Relaxed point defects in Nb3AlC2 (P63/mmc)

Each is one defect in a periodic cell, named by the atoms that it adds and removes. Nearby atoms may have rearranged, and its site needn't be the most stable one. Unless it was free, the lattice is the bulk crystal's, which may come from another functional.

Sb in place of one Al atom (Al17C36Nb54Sb), relaxed in r2SCAN:
108
Lattice="-4.6688 -8.0865 0 -9.3375 0 0 0 0 -19.2218" pbc="T T T"
C -12.449 -7.187 -17.908
C -9.336 -7.187 -17.908
C -6.223 -7.187 -17.908
C -10.892 -4.492 -17.908
C -7.78 -4.492 -17.909
C -4.667 -4.49 -17.912
C -9.336 -1.796 -17.908
C -6.222 -1.797 -17.912
C -3.112 -1.797 -17.912
Nb -10.887 -6.286 -16.656
Nb -7.784 -6.286 -16.656
Nb -4.667 -6.286 -16.657
Nb -9.336 -3.598 -16.656
Nb -6.219 -3.591 -16.667
Nb -3.116 -3.59 -16.667
Nb -7.777 -0.899 -16.657
Nb -4.667 -0.903 -16.667
Nb -1.557 -0.899 -16.657
Sb -14.005 -8.086 -14.416
Al -10.795 -8.077 -14.416
Al -7.873 -8.081 -14.416
Al -9.336 -5.39 -14.415
Al -12.393 -5.311 -14.416
Al -6.277 -5.309 -14.416
Al -10.935 -2.778 -14.416
Al -7.736 -2.781 -14.416
Al -4.668 -2.695 -14.416
Nb -10.886 -6.285 -12.175
Nb -7.783 -6.285 -12.175
Nb -4.666 -6.285 -12.174
Nb -9.335 -3.598 -12.175
Nb -6.218 -3.59 -12.164
Nb -3.114 -3.59 -12.164
Nb -7.776 -0.898 -12.174
Nb -4.666 -0.902 -12.164
Nb -1.555 -0.898 -12.174
C -12.448 -7.187 -10.923
C -9.334 -7.186 -10.923
C -6.222 -7.186 -10.923
C -10.891 -4.491 -10.923
C -7.778 -4.491 -10.923
C -4.666 -4.489 -10.919
C -9.334 -1.795 -10.923
C -6.221 -1.796 -10.919
C -3.111 -1.796 -10.919
Nb -14.003 -8.085 -9.596
Nb -10.892 -8.083 -9.601
Nb -7.777 -8.083 -9.602
Nb -12.447 -5.391 -9.601
Nb -9.335 -5.389 -9.603
Nb -6.223 -5.391 -9.601
Nb -10.889 -2.693 -9.602
Nb -7.78 -2.694 -9.601
Nb -4.666 -2.694 -9.584
C -10.89 -6.288 -8.283
C -7.779 -6.288 -8.283
C -4.666 -6.289 -8.283
C -9.335 -3.593 -8.283
C -6.223 -3.593 -8.282
C -3.108 -3.593 -8.282
C -7.779 -0.896 -8.283
C -4.666 -0.895 -8.282
C -1.552 -0.896 -8.283
Nb -12.446 -7.186 -7.04
Nb -9.334 -7.187 -7.04
Nb -6.223 -7.186 -7.04
Nb -10.891 -4.491 -7.04
Nb -7.778 -4.491 -7.04
Nb -4.666 -4.491 -7.039
Nb -9.334 -1.796 -7.04
Nb -6.222 -1.795 -7.039
Nb -3.109 -1.795 -7.039
Al -14.004 -8.085 -4.805
Al -10.892 -8.086 -4.805
Al -7.779 -8.085 -4.805
Al -12.448 -5.39 -4.805
Al -9.335 -5.39 -4.805
Al -6.222 -5.39 -4.805
Al -10.891 -2.694 -4.805
Al -7.779 -2.694 -4.805
Al -4.667 -2.694 -4.805
Nb -12.448 -7.187 -2.57
Nb -9.336 -7.187 -2.569
Nb -6.224 -7.187 -2.569
Nb -10.892 -4.491 -2.569
Nb -7.78 -4.492 -2.569
Nb -4.667 -4.492 -2.57
Nb -9.336 -1.797 -2.569
Nb -6.224 -1.796 -2.57
Nb -3.11 -1.796 -2.57
C -10.892 -6.288 -1.327
C -7.78 -6.288 -1.327
C -4.667 -6.289 -1.327
C -9.336 -3.594 -1.327
C -6.225 -3.594 -1.327
C -3.109 -3.594 -1.327
C -7.78 -0.897 -1.327
C -4.667 -0.896 -1.327
C -1.554 -0.897 -1.327
Nb -14.005 -8.086 -0.013
Nb -10.893 -8.084 -0.008
Nb -7.778 -8.084 -0.008
Nb -12.448 -5.392 -0.008
Nb -9.336 -5.39 -0.006
Nb -6.224 -5.392 -0.008
Nb -10.89 -2.694 -0.008
Nb -7.781 -2.694 -0.008
Nb -4.667 -2.694 -0.025
